Relaxed point defects in Ga4TiO8 (C2/m)

Each is one defect in a periodic cell, named by the atoms that it adds and removes. Nearby atoms may have rearranged, and its site needn't be the most stable one. Unless it was free, the lattice is the bulk crystal's, which may come from another functional.

One interstitial K atom (Ga20KO40Ti5, charge +1), loosely relaxed in r2SCAN:
66
Lattice="-5.3417 0 7.8487 -6.1168 7.5577 0.0052 -6.1168 -7.5577 0.0052" pbc="T T T"
Ti -6.039 -4.526 0.03
Ti -6.036 -1.498 0.027
Ti -6.33 4.546 0.013
K -9.306 -3.019 0.053
O -7.219 -6.018 0.632
O -7.22 -0.024 0.632
O -7.306 3.008 0.633
O -7.31 6.067 0.632
O -7.054 -3.025 0.812
O -5.175 -4.562 1.722
O -5.181 -1.486 1.723
O -11.381 -0.029 1.72
O -5.264 1.541 1.714
O -5.303 4.534 1.699
Ga -8.085 -6.034 2.261
Ga -8.087 -0.012 2.261
Ga -8.117 3.005 2.298
Ga -8.12 6.067 2.297
O -9.085 -4.498 2.4
Ga -7.996 -3.023 2.443
O -9.086 -1.548 2.401
O -2.985 0.031 2.479
O -9.099 1.482 2.483
O -9.088 4.535 2.48
Ga -4.86 -3.024 2.837
Ga -11.014 -1.527 2.861
Ga -4.894 0.033 2.854
Ga -11.007 1.479 2.861
Ga -4.894 3.039 2.857
O -12.915 -1.512 3.628
O -6.789 0.009 3.602
O -12.905 1.505 3.608
O -6.796 3.028 3.622
O -6.707 -3.024 3.681
O -10.788 -3.022 4.235
O -4.707 -1.491 4.22
O -4.683 1.534 4.248
O -10.822 3.005 4.226
O -10.799 -0.021 4.254
Ga -12.702 -3.021 4.992
Ga -6.575 -1.479 5.008
Ga -12.701 -0.031 5.02
Ga -6.584 1.546 5.014
Ga -12.689 2.991 5.014
O -8.483 -4.533 5.344
O -8.483 -1.508 5.343
O -8.539 4.536 5.345
O -14.605 -0.009 5.422
O -8.486 1.523 5.417
Ga -9.541 2.999 5.526
Ga -9.543 6.073 5.525
Ga -9.475 -6.043 5.574
Ga -9.476 -3.021 5.573
Ga -9.475 0.002 5.578
O -6.227 0.029 6.129
O -12.344 1.485 6.136
O -12.399 4.536 6.144
O -12.352 -4.495 6.18
O -12.355 -1.548 6.182
O -10.319 -6.054 7.219
O -10.287 -3.019 7.219
O -10.319 0.01 7.221
O -10.417 3.022 7.168
O -10.42 6.049 7.168
Ti -11.458 -7.534 7.84
Ti -11.464 1.51 7.843

One interstitial K atom (Ga20KO40Ti5, charge -1), loosely relaxed in r2SCAN:
66
Lattice="-5.3417 0 7.8487 -6.1168 7.5577 0.0052 -6.1168 -7.5577 0.0052" pbc="T T T"
O -7.356 -6.039 0.496
O -7.31 -2.969 0.585
O -7.155 0.012 0.587
O -7.154 3.028 0.589
O -7.307 6.012 0.585
O -5.1 1.52 1.555
O -5.363 -4.54 1.696
O -5.252 -1.512 1.688
O -11.473 0.024 1.7
O -5.254 4.552 1.689
Ga -8.075 -6.037 2.134
Ga -8.169 0.008 2.136
Ga -8.169 3.03 2.138
Ga -8.13 -3.012 2.235
Ga -8.131 6.052 2.233
O -9.162 -1.509 2.34
O -9.163 4.548 2.333
O -9.099 -4.546 2.487
O -2.984 0.028 2.476
O -9.139 1.519 2.527
Ga -4.909 -3.017 2.8
Ga -11.028 -1.498 2.804
Ga -4.997 0.002 2.789
Ga -11.064 1.521 2.818
Ga -4.996 3.039 2.789
O -6.932 -0.129 3.505
O -6.933 3.17 3.506
O -6.805 -3.015 3.574
O -12.925 -1.499 3.58
O -12.951 1.521 3.591
O -5.152 1.522 3.937
O -10.746 -3.09 4.225
O -4.625 -1.427 4.22
O -10.803 -0.003 4.19
O -10.801 3.044 4.188
K -9.188 -6.048 4.7
Ga -12.712 -3.027 4.919
Ga -6.596 -1.491 4.916
Ga -6.678 1.519 4.944
Ga -12.641 -0.05 5.01
Ga -12.641 3.089 5.003
O -8.497 -1.536 5.349
O -8.524 1.518 5.344
O -8.497 4.574 5.346
Ga -9.477 -0.028 5.503
Ga -9.476 3.064 5.504
Ga -9.473 -3.065 5.637
Ga -9.467 6.103 5.639
O -8.196 -4.321 5.897
O -14.307 -0.202 5.918
O -12.097 -1.587 6.038
O -12.106 4.624 6.04
O -12.395 -4.515 6.067
O -6.273 -0.002 6.06
O -12.284 1.521 6.095
O -10.449 -6.037 7.178
O -10.258 -0.009 7.167
O -10.26 3.049 7.166
O -10.339 -3.075 7.266
O -10.339 6.111 7.265
Ga -14.328 1.539 7.369
Ti -11.482 -4.573 7.747
Ti -5.361 0.051 7.742
Ti -11.5 -1.556 7.822
Ti -11.222 1.517 7.765
Ti -11.501 4.592 7.82

One interstitial K atom (Ga20KO40Ti5, atomic moments summing to 0.9 μB), loosely relaxed in r2SCAN:
66
Lattice="-5.3417 0 7.8487 -6.1168 7.5577 0.0052 -6.1168 -7.5577 0.0052" pbc="T T T"
O -7.484 0.157 0.449
O -7.491 2.877 0.449
O -7.237 -6.036 0.489
O -7.297 -3.01 0.566
O -7.298 6.05 0.564
O -5.279 1.52 1.585
O -5.335 -4.503 1.745
O -5.391 -1.458 1.702
O -5.395 4.498 1.702
O -11.454 -0.016 1.75
Ga -8.061 -6.038 2.07
Ga -8.126 -3.042 2.208
Ga -8.184 -0.02 2.168
Ga -8.185 3.056 2.169
Ga -8.125 6.08 2.207
O -9.175 -1.551 2.338
O -9.181 1.518 2.34
O -9.173 4.589 2.338
O -9.13 -4.567 2.411
O -3.012 0.049 2.405
Ga -4.914 -2.978 2.821
Ga -11.033 -1.539 2.827
Ga -5.012 0.012 2.806
Ga -11.05 1.52 2.835
Ga -5.013 3.028 2.807
O -6.965 -0.107 3.543
O -6.966 3.146 3.544
O -6.83 -3.014 3.587
O -12.949 -1.503 3.594
O -12.949 1.521 3.56
O -5.145 1.52 3.948
O -10.723 -3.083 4.216
O -4.604 -1.434 4.211
O -10.787 0.007 4.218
O -10.786 3.034 4.218
K -9.163 -6.039 4.618
Ga -6.592 -1.457 4.949
Ga -12.708 -3.06 4.955
Ga -12.638 -0.069 4.964
Ga -6.663 1.52 4.981
Ga -12.638 3.11 4.962
O -8.479 -1.522 5.405
O -8.515 1.521 5.397
O -8.477 4.563 5.407
Ga -9.447 -3.064 5.641
Ga -9.482 -0.025 5.556
Ga -9.482 3.067 5.556
Ga -9.444 6.107 5.641
O -8.199 -4.371 5.933
O -14.315 -0.144 5.943
O -12.133 -1.582 6.028
O -12.137 4.623 6.029
O -12.242 -4.542 6.072
O -6.127 0.024 6.066
O -12.391 1.52 6.077
O -10.351 0.009 7.186
Ga -14.109 1.524 7.169
O -10.353 3.032 7.185
O -10.283 -2.976 7.275
O -10.283 6.015 7.274
O -9.931 -6.038 7.389
Ti -11.326 -7.452 7.777
Ti -11.323 -4.628 7.776
Ti -11.517 -1.637 7.794
Ti -11.292 1.518 7.781
Ti -11.515 4.675 7.791
